Relaxed structures from a DFT study of N on C's site next to interstitial O in SiC (P63mc)

They can include metastable forms and reference structures, such as a clean host or a free molecule. Learned potentials proposed many of the starting structures, and made any amorphous part.

A periodic cell (C79NOSi80, charge -1), relaxed in r2SCAN:
161
Lattice="-6.1558 10.6621 0 7.6947 -2.6655 -10.0771 -12.3115 -5.3311 0" pbc="T T T"
Si -6.152 -5.336 -10.061
Si -0.007 -5.333 -10.067
Si -7.693 -2.668 -10.072
Si -1.536 -2.664 -10.075
Si 1.534 -2.667 -10.076
Si -9.234 0.008 -10.068
Si 3.079 0 -10.074
Si 1.545 2.67 -10.075
Si -3.08 5.332 -10.075
Si -0.001 5.326 -10.076
C -3.079 -5.162 -8.268
C -10.922 2.58 -8.27
N -7.501 2.556 -8.326
C -6.139 -5.343 -8.183
C -7.693 -2.663 -8.185
C 1.519 -2.672 -8.187
C 4.573 -2.667 -8.19
C -4.636 -2.637 -8.19
C -1.528 -2.632 -8.187
C -9.221 0.039 -8.185
C -6.152 -0.007 -8.195
C -3.077 0.001 -8.187
C 0.007 0.014 -8.188
C 3.077 -0.001 -8.187
C -4.598 2.665 -8.193
C -1.538 2.658 -8.189
C 1.547 2.678 -8.186
C -6.184 5.302 -8.184
C -3.089 5.327 -8.187
C -0.022 5.303 -8.188
Si -4.505 -6.286 -7.554
Si -6.152 -3.572 -7.56
Si -0.02 -3.569 -7.556
Si -3.086 -3.493 -7.577
Si -7.704 -0.88 -7.557
Si -4.623 -0.885 -7.559
Si -1.529 -0.873 -7.557
Si 1.538 -0.889 -7.558
Si 4.633 -0.886 -7.561
Si -6.113 1.754 -7.594
Si -3.07 1.774 -7.559
Si 0.008 1.786 -7.557
Si 3.08 1.778 -7.559
Si -4.634 4.443 -7.556
Si -1.55 4.431 -7.559
Si 1.546 4.462 -7.556
Si -3.1 7.108 -7.559
Si -0.06 7.082 -7.578
Si -9.285 1.866 -7.528
Si -7.799 4.441 -7.528
O -9.159 3.51 -7.188
C -7.702 -6.219 -5.66
C -9.236 -3.555 -5.662
C -6.159 -3.554 -5.661
C -3.082 -3.539 -5.67
C -10.777 -0.899 -5.657
C -7.697 -0.897 -5.661
C -4.623 -0.883 -5.664
C -1.539 -0.881 -5.66
C 1.536 -0.885 -5.662
C -12.326 1.771 -5.672
C -6.168 1.785 -5.697
C -3.083 1.778 -5.666
C -0.003 1.777 -5.662
C -4.611 4.448 -5.66
C -1.542 4.44 -5.664
C -6.155 7.117 -5.659
C -3.084 7.108 -5.664
C -9.24 1.708 -5.615
C -10.807 4.461 -5.629
C -7.638 4.483 -5.613
Si -6.164 -5.328 -5.029
Si -7.691 -2.669 -5.043
Si -4.62 -2.664 -5.043
Si -1.544 -2.664 -5.043
Si -9.236 -0.028 -5.012
Si -6.165 0.005 -5.05
Si -3.083 0.001 -5.041
Si 0 0.002 -5.034
Si 3.077 0 -5.039
Si -10.776 2.663 -5.042
Si -7.708 2.674 -5.04
Si -4.625 2.67 -5.049
Si -1.543 2.666 -5.042
Si 1.537 2.66 -5.035
Si -9.235 5.335 -5.041
Si -6.134 5.349 -5.01
Si -3.076 5.332 -5.04
Si -0.001 5.332 -5.044
Si -4.618 8 -5.042
Si -1.54 7.996 -5.045
C -7.694 -2.668 -3.154
C -4.619 -2.664 -3.15
C -12.311 -0.002 -3.155
C -6.16 0.003 -3.157
C -3.083 -0.001 -3.154
C -13.85 2.663 -3.153
C -4.621 2.665 -3.157
C -1.543 2.665 -3.16
C -7.697 7.996 -3.154
C -4.614 7.996 -3.155
C -9.234 -5.331 -3.146
C -10.773 -2.673 -3.141
C -9.234 -0.016 -3.131
C 0.001 0 -3.143
C -10.776 2.659 -3.145
C -7.692 2.665 -3.146
C -12.318 5.333 -3.138
C -9.233 5.335 -3.145
C -6.14 5.341 -3.126
C -3.076 5.331 -3.15
Si -10.769 -4.448 -2.497
Si -7.692 -4.441 -2.519
Si -12.317 -1.778 -2.524
Si -9.228 -1.782 -2.513
Si -6.158 -1.777 -2.521
Si -3.079 -1.778 -2.52
Si -13.848 0.886 -2.522
Si -10.772 0.883 -2.516
Si -7.697 0.888 -2.517
Si -4.621 0.889 -2.522
Si -1.545 0.891 -2.524
Si -15.388 3.55 -2.526
Si -12.311 3.553 -2.52
Si -9.235 3.554 -2.523
Si -6.154 3.557 -2.516
Si -3.079 3.553 -2.52
Si -10.772 6.22 -2.519
Si -7.692 6.219 -2.516
Si -4.608 6.224 -2.506
Si -6.156 8.877 -2.524
C -10.761 -4.452 -0.58
C -12.322 -1.774 -0.643
C -9.222 -1.772 -0.636
C -6.159 -1.778 -0.624
C -13.85 0.885 -0.629
C -10.773 0.885 -0.621
C -7.693 0.893 -0.624
C -4.624 0.889 -0.628
C -1.551 0.893 -0.643
C -15.384 3.544 -0.635
C -12.31 3.552 -0.623
C -9.233 3.552 -0.625
C -6.152 3.557 -0.621
C -3.078 3.553 -0.625
C -13.84 6.222 -0.63
C -10.767 6.221 -0.624
C -7.693 6.216 -0.622
C -4.609 6.225 -0.615
C -9.235 8.884 -0.624
C -6.157 8.868 -0.643
Si -10.772 -2.631 -0.007
Si -12.315 -0.004 0.001
Si -3.084 0.003 0
Si -13.848 2.656 -0.006
Si -10.771 2.662 0.001
Si -7.691 2.669 0
Si -15.35 5.308 -0.022
Si -12.302 5.332 -0.005
Si -9.231 5.329 0
Si -6.189 10.64 -0.01
